Relaxed surfaces of YOH (Pnma)

Miller indices refer to the conventional cell with roughly a = 7.5 Å, b = 3.8 Å, c = 5.3 Å. A slab's termination, or an adsorbate's site, needn't be the most stable one. Unless it was free, the lattice is the bulk crystal's, which may come from another functional.

A (201) slab (16 H, 16 O and 16 Y atoms), relaxed in r2SCAN:
48
Lattice="3.7551 0 0 0 13.0153 0 0 0 26.3314" pbc="T T F"
H 2.816 8.187 7.602
H 0.939 4.84 7.748
O 0.939 11.411 7.756
O 2.816 1.538 7.937
Y 2.816 12.343 8.442
Y 0.939 2.518 8.516
Y 0.939 9.379 8.648
Y 2.816 6.105 8.72
H 2.816 3.906 9.189
O 0.939 7.145 9.283
H 0.939 0.426 9.467
O 2.816 10.21 9.501
O 0.939 2.748 10.698
H 2.816 12.59 10.744
O 2.816 5.855 10.927
H 0.939 9.164 11.057
Y 2.816 3.675 11.526
Y 0.939 6.95 11.576
Y 0.939 0.639 11.691
Y 2.816 10.426 11.709
H 2.816 8.17 12.229
O 0.939 11.516 12.321
O 2.816 1.596 12.518
H 0.939 4.727 12.499
H 2.816 3.94 13.832
O 0.939 7.072 13.813
O 2.816 10.167 14.01
H 0.939 0.498 14.102
Y 2.816 8.028 14.64
Y 0.939 11.257 14.623
Y 2.816 1.717 14.755
Y 0.939 4.992 14.805
H 2.816 12.519 15.274
O 0.939 2.813 15.404
O 2.816 5.919 15.634
H 0.939 9.093 15.587
O 0.939 11.473 16.83
H 2.816 8.242 16.865
O 2.816 1.522 17.048
H 0.939 4.761 17.142
Y 0.939 2.563 17.611
Y 2.816 12.304 17.683
Y 2.816 6.15 17.815
Y 0.939 9.34 17.889
O 0.939 7.13 18.394
H 2.816 3.827 18.584
O 2.816 10.272 18.575
H 0.939 0.481 18.729

A (011) slab (16 H, 16 O and 16 Y atoms), relaxed in r2SCAN:
48
Lattice="6.5059 0 0 0 7.5164 0 0 0 26.1057" pbc="T T F"
H 0.53 4.632 7.448
H 3.783 6.643 7.448
O 0.596 1.038 7.873
O 3.849 2.72 7.873
Y 5.01 0.971 8.528
Y 1.757 2.787 8.528
Y 4.71 4.661 8.46
Y 1.457 6.614 8.46
O 2.638 4.876 9.233
O 5.891 6.399 9.233
H 2.821 0.667 9.281
H 6.074 3.091 9.281
H 4.791 4.492 10.688
H 1.538 6.783 10.688
O 4.948 1.091 10.775
O 1.695 2.667 10.775
Y 2.585 4.693 11.442
Y 5.838 6.581 11.442
Y 2.852 0.949 11.595
Y 6.105 2.809 11.595
O 0.485 4.836 12.248
O 3.737 6.439 12.248
H 0.607 0.762 12.319
H 3.86 2.997 12.319
H 2.653 4.52 13.787
H 5.906 6.755 13.787
O 2.776 1.078 13.858
O 6.029 2.681 13.858
Y 0.408 4.708 14.511
Y 3.661 6.567 14.511
Y 0.676 0.935 14.664
Y 3.929 2.823 14.664
O 4.818 4.849 15.331
O 1.565 6.426 15.331
H 4.975 0.734 15.418
H 1.722 3.025 15.418
H 0.439 4.425 16.825
H 3.692 6.85 16.825
O 0.622 1.118 16.873
O 3.875 2.641 16.873
Y 5.056 0.902 17.646
Y 1.803 2.856 17.646
Y 4.756 4.729 17.577
Y 1.503 6.545 17.577
O 2.664 4.796 18.233
O 5.917 6.479 18.233
H 2.731 0.874 18.657
H 5.984 2.884 18.657

A (301) slab (20 H, 20 O and 20 Y atoms), relaxed in r2SCAN:
60
Lattice="3.7551 0 0 0 17.6217 0 0 0 27.4597" pbc="T T F"
H 2.816 17.073 7.547
H 0.939 13.907 8.335
Y 0.939 0.761 8.544
O 2.816 1.749 8.986
O 2.816 10.747 9.09
Y 2.816 15.26 9.064
O 0.939 7.673 9.447
O 0.939 16.411 9.421
Y 0.939 11.774 9.514
H 2.816 4.655 9.849
H 2.816 13.244 9.918
Y 2.816 8.67 9.994
H 0.939 1.135 10.72
Y 0.939 5.848 10.708
H 0.939 9.923 10.825
Y 2.816 2.647 11.062
O 2.816 15.476 11.254
O 2.816 6.841 11.424
O 0.939 3.728 11.557
O 0.939 12.409 11.615
Y 0.939 16.685 11.723
H 2.816 0.381 12.078
H 2.816 9.334 12.252
Y 2.816 13.451 12.256
Y 0.939 10.488 12.994
H 0.939 14.69 13.009
H 0.939 5.999 13.077
O 2.816 2.685 13.43
Y 2.816 7.351 13.58
O 2.816 11.606 13.606
Y 0.939 3.858 13.88
O 0.939 17.225 13.854
O 0.939 8.525 14.029
H 2.816 5.211 14.383
Y 2.816 0.722 14.466
H 2.816 14.142 14.451
H 0.939 1.875 15.208
Y 0.939 15.38 15.204
H 0.939 10.828 15.381
Y 2.816 12.147 15.736
O 2.816 16.423 15.845
O 2.816 7.482 15.902
O 0.939 4.369 16.036
O 0.939 13.355 16.206
Y 0.939 8.563 16.398
H 2.816 1.286 16.634
H 2.816 10.075 16.74
Y 2.816 5.362 16.752
Y 0.939 2.54 17.466
H 0.939 15.587 17.542
H 0.939 6.555 17.611
Y 2.816 17.058 17.946
O 2.816 3.536 18.013
O 2.816 12.42 18.039
O 0.939 0.463 18.37
Y 0.939 13.572 18.395
O 0.939 9.461 18.474
Y 2.816 10.448 18.916
H 2.816 14.924 19.124
H 0.939 11.758 19.912
